Relaxed structures from a DFT study of the etch step (*O)2ZrF2 + HF(g) + H2O(g) → (*O)ZrF3···*OH + H2O(g) (HF adding across the Zr-O back bond, with H2O as the proton's relay; once the site has reacted with 1 HF; Zr in place of the reacting Si atom; the site also has a dative bond to *OH) on α-cristobalite SiO2(101) with 4.9 single silanols per nm²

They can include metastable forms, forms that only their symmetry keeps from distorting, and reference structures, such as a clean host or a free molecule. Many lattices were held, and may come from another functional. Learned potentials proposed many of the starting structures, and made any amorphous part.

A slab (3 F, 17 H, 63 O, 31 Si and 1 Zr atoms), relaxed in r2SCAN+rVV10 with the first 40 atoms held:
115
Lattice="12.8567 0 0 -2.0524 12.6918 0 0 0 25" pbc="T T F"
H 7.08 2.814 6
H 3.353 5.987 6
H -0.375 9.16 6
H 8.755 12.333 6
H 1.73 0.184 6.474
H 10.859 3.357 6.474
H 7.132 6.53 6.474
H 3.405 9.703 6.474
O 5.86 1.102 7.332
O 2.133 4.275 7.332
O 11.262 7.448 7.332
O 7.535 10.621 7.332
Si 6.589 2.542 7.355
Si 2.862 5.715 7.355
Si -0.866 8.888 7.355
Si 8.264 12.061 7.355
Si 2.254 0.295 7.843
O 9.267 0.518 7.774
Si 11.383 3.467 7.843
O 5.539 3.691 7.774
Si 7.656 6.64 7.843
O 1.812 6.864 7.774
Si 3.929 9.813 7.843
O 10.941 10.037 7.774
O 0 2.816 7.898
O 9.129 5.989 7.898
O 5.402 9.162 7.898
O 1.675 12.335 7.898
Si 5.232 0.017 8.345
O 2.383 1.84 8.29
Si 1.505 3.19 8.345
O 11.512 5.013 8.29
Si 10.634 6.363 8.345
O 7.785 8.186 8.29
Si 6.907 9.536 8.345
O 4.058 11.358 8.29
O 7.806 2.577 8.414
O 4.078 5.75 8.414
O 0.351 8.923 8.414
O 9.481 12.096 8.414
Si 9.101 1.719 8.845
Si 5.377 4.892 8.848
O 10.408 2.666 8.874
O 6.677 5.852 8.862
Si 1.652 8.063 8.856
O 2.953 9.028 8.862
Si 10.776 11.234 8.851
O -0.773 12.186 8.866
O 5.277 0.609 9.84
O 1.549 3.872 9.808
O 10.702 7.04 9.802
O 6.905 10.186 9.831
O 5.211 4.28 10.329
O 1.505 7.476 10.349
O 10.518 10.661 10.334
O 8.885 1.124 10.356
H 5.31 11.925 10.95
O 9.201 5.468 11.226
Si 4.654 0.508 11.334
O 0.305 2.181 11.306
Si 0.976 3.653 11.301
Si 10.064 6.838 11.262
Si 6.36 9.968 11.332
O 5.509 8.611 11.421
O 1.889 11.756 11.501
O 3.6 1.713 11.559
O 9.07 8.068 11.581
O -0.094 4.81 11.65
O 5.405 11.292 11.678
Si 9.61 1.456 11.764
Si 5.775 4.501 11.832
O -0.241 10.159 11.815
Si -1.703 10.832 11.817
O 11.045 0.761 11.853
Si 2.027 7.696 11.873
O 7.256 3.868 12.003
O 9.72 3.027 12.07
O 3.499 7.058 12.083
O 5.913 6.079 12.152
O 2.159 9.268 12.224
O -1.518 12.394 12.186
Si 12.567 1.079 12.323
Si 8.777 4.329 12.288
O 5.876 0.69 12.363
O 2.169 3.737 12.388
O 11.226 6.796 12.374
Si 5.038 7.409 12.424
O 7.552 10.034 12.407
Si 1.213 10.576 12.395
Si 3.446 2.816 12.751
O 4.768 3.751 12.842
Si -0.3 5.959 12.792
O 0.979 6.943 12.838
Si 8.864 9.141 12.78
O 10.16 10.1 12.868
O 8.694 0.778 12.976
Zr 4.788 12.338 13.736
O 12.52 1.625 13.844
O 9.068 4.81 13.812
H 8.992 1.056 13.861
O 1.006 11.003 13.93
O 5.367 7.82 13.955
H 8.791 5.689 14.094
F 4.927 10.424 14.123
O 3.115 2.103 14.167
O 8.596 8.37 14.181
H 5.075 8.707 14.227
H 0.495 1.79 14.303
O -0.48 5.327 14.264
H 7.664 8.261 14.415
H 1.719 11.457 14.406
H 3.743 1.466 14.531
H 11.53 4.91 14.457
F 3.104 12.437 14.761
F 7.757 0.491 15.222

A slab (3 F, 17 H, 63 O, 31 Si and 1 Zr atoms), relaxed in r2SCAN+rVV10 with the first 40 atoms held:
115
Lattice="12.8567 0 0 -2.0524 12.6918 0 0 0 25" pbc="T T F"
H 7.08 2.814 6
H 3.353 5.987 6
H -0.375 9.16 6
H 8.755 12.333 6
H 1.73 0.184 6.474
H 10.859 3.357 6.474
H 7.132 6.53 6.474
H 3.405 9.703 6.474
O 5.86 1.102 7.332
O 2.133 4.275 7.332
O 11.262 7.448 7.332
O 7.535 10.621 7.332
Si 6.589 2.542 7.355
Si 2.862 5.715 7.355
Si -0.866 8.888 7.355
Si 8.264 12.061 7.355
Si 2.254 0.294 7.843
O 9.266 0.518 7.774
Si 11.383 3.467 7.843
O 5.539 3.691 7.774
Si 7.656 6.64 7.843
O 1.812 6.864 7.774
Si 3.929 9.813 7.843
O 10.942 10.037 7.774
O 0 2.816 7.898
O 9.129 5.989 7.898
O 5.402 9.162 7.898
O 1.675 12.335 7.898
Si 5.232 0.017 8.345
O 2.383 1.84 8.29
Si 1.505 3.19 8.345
O 11.512 5.013 8.29
Si 10.634 6.363 8.345
O 7.785 8.186 8.29
Si 6.907 9.536 8.345
O 4.058 11.358 8.29
O 7.806 2.577 8.414
O 4.078 5.75 8.414
O 0.351 8.923 8.414
O 9.48 12.096 8.414
Si 5.378 4.896 8.849
Si 9.105 1.714 8.857
O 10.408 2.667 8.866
O 6.677 5.854 8.864
Si 1.646 8.062 8.853
O 2.952 9.021 8.866
Si 10.781 11.238 8.854
O -0.768 12.19 8.865
O 5.257 0.627 9.847
O 1.567 3.867 9.805
O 10.656 7.024 9.814
O 6.932 10.158 9.839
O 8.897 1.097 10.347
O 5.193 4.319 10.344
O 1.421 7.466 10.332
O 10.58 10.686 10.354
H 5.593 11.997 11.034
O 0.15 2.184 11.185
Si 0.891 3.619 11.243
Si 4.583 0.471 11.305
O 9.1 5.498 11.26
Si 9.995 6.844 11.275
Si 6.341 9.916 11.316
O 5.434 8.59 11.363
O 1.913 11.7 11.471
O 3.535 1.667 11.568
O -0.158 4.797 11.565
O 9.058 8.109 11.611
O 5.427 11.269 11.656
Si 9.477 1.463 11.846
Si 5.703 4.54 11.867
Si 1.939 7.638 11.858
Si -1.728 10.914 11.865
O 10.935 0.793 12.025
O 9.65 3.063 11.977
O 3.414 6.998 12
O -0.257 10.276 12.008
O 7.164 3.87 12.068
O 2.083 9.196 12.244
O -1.58 12.482 12.223
Si 12.475 1.154 12.322
Si 8.706 4.332 12.315
O 5.817 6.101 12.253
O 5.795 0.668 12.422
H 6.257 1.523 12.384
O 2.041 3.659 12.385
O 11.173 6.786 12.377
Si 4.916 7.438 12.407
O 7.472 9.948 12.451
Si 1.263 10.569 12.456
Si 3.35 2.79 12.743
Si -0.387 5.895 12.74
O 4.674 3.719 12.812
O 0.908 6.865 12.833
Si 8.852 9.166 12.83
O 8.448 0.881 12.917
O 10.094 10.195 12.868
O -0.201 1.859 13.781
O 8.861 4.825 13.843
O 5.092 7.969 13.921
F 4.098 10.581 13.919
Zr 5.277 12.202 13.852
O 1.315 11.081 13.988
O -0.743 5.155 14.139
H 4.706 8.839 14.119
H 0.638 1.698 14.232
O 3.032 2.1 14.174
H 9.745 5.025 14.178
H -0.414 4.258 14.274
O 8.75 8.465 14.272
H 2.161 10.915 14.425
H 3.725 1.615 14.635
H 7.905 8.099 14.551
F 6.63 11.423 14.935
F 6.325 0.55 15.108

A slab (3 F, 17 H, 63 O, 31 Si and 1 Zr atoms), relaxed in r2SCAN+rVV10 with the first 40 atoms held:
115
Lattice="12.8567 0 0 -2.0524 12.6918 0 0 0 25" pbc="T T F"
H 7.08 2.814 6
H 3.353 5.987 6
H -0.375 9.16 6
H 8.755 12.333 6
H 1.73 0.184 6.474
H 10.859 3.357 6.474
H 7.132 6.53 6.474
H 3.405 9.703 6.474
O 5.86 1.102 7.332
O 2.133 4.275 7.332
O 11.262 7.448 7.332
O 7.535 10.621 7.332
Si 6.589 2.542 7.355
Si 2.862 5.715 7.355
Si -0.866 8.888 7.355
Si 8.264 12.061 7.355
Si 2.254 0.295 7.843
O 9.267 0.518 7.774
Si 11.383 3.467 7.843
O 5.539 3.691 7.774
Si 7.656 6.64 7.843
O 1.812 6.864 7.774
Si 3.929 9.813 7.843
O 10.941 10.037 7.774
O 0 2.816 7.898
O 9.129 5.989 7.898
O 5.402 9.162 7.898
O 1.675 12.335 7.898
Si 5.232 0.017 8.345
O 2.383 1.84 8.29
Si 1.505 3.19 8.345
O 11.512 5.013 8.29
Si 10.634 6.363 8.345
O 7.785 8.186 8.29
Si 6.907 9.536 8.345
O 4.058 11.358 8.29
O 7.806 2.577 8.414
O 4.078 5.75 8.414
O 0.351 8.923 8.414
O 9.481 12.096 8.414
Si 9.103 1.719 8.849
Si 10.78 11.237 8.849
O 10.409 2.667 8.869
Si 5.377 4.891 8.851
O 6.677 5.853 8.863
Si 1.649 8.063 8.851
O 2.952 9.024 8.866
O -0.774 12.191 8.864
O 5.289 0.643 9.825
O 1.561 3.861 9.811
O 10.66 7.037 9.809
O 6.902 10.171 9.839
O 5.2 4.287 10.333
O 1.454 7.469 10.337
O 10.562 10.661 10.339
O 8.909 1.113 10.355
H 5.223 11.858 11.007
O 0.144 2.209 11.221
O 1.739 11.732 11.232
Si 4.579 0.468 11.273
Si 0.917 3.631 11.269
O 9.141 5.497 11.26
Si 10.008 6.86 11.272
Si 6.327 9.915 11.323
O 5.488 8.545 11.369
O 3.532 1.681 11.515
O -0.108 4.831 11.6
O 9.05 8.111 11.61
O 5.334 11.192 11.701
Si 9.528 1.483 11.807
Si -1.741 10.885 11.845
Si 5.721 4.489 11.855
Si 1.97 7.684 11.858
O 9.672 3.066 12.006
O -0.29 10.203 12.009
O 10.958 0.797 12.077
O 7.2 3.869 12.051
O 3.436 7.045 12.06
O 5.835 6.058 12.214
O 2.097 9.259 12.2
O -1.56 12.458 12.166
Si 12.522 1.137 12.337
Si 8.719 4.346 12.317
Si 1.243 10.626 12.302
O 5.718 0.514 12.388
O 2.063 3.642 12.411
O 11.191 6.819 12.369
Si 4.973 7.402 12.419
O 7.474 9.989 12.442
Si 3.384 2.755 12.73
Si -0.357 5.953 12.747
O 4.685 3.713 12.819
O 0.924 6.94 12.843
Si 8.832 9.175 12.821
O 10.079 10.201 12.873
O 8.527 0.836 12.958
H 9.037 0.545 13.744
O -0.128 1.758 13.824
O 8.883 4.837 13.845
O 1.47 11.332 13.751
Zr 4.689 12.225 13.791
O 5.238 7.879 13.939
O 3.075 2.025 14.145
F 4.194 10.365 14.092
H 0.765 1.688 14.193
H 9.767 5.057 14.168
O -0.728 5.251 14.164
H 4.859 8.737 14.194
O 8.702 8.477 14.265
H -0.278 4.435 14.405
H 3.761 1.466 14.537
H 7.868 8.049 14.486
H 1.525 10.775 14.532
F 6.3 12.127 14.928
F 5.661 0.383 15.135
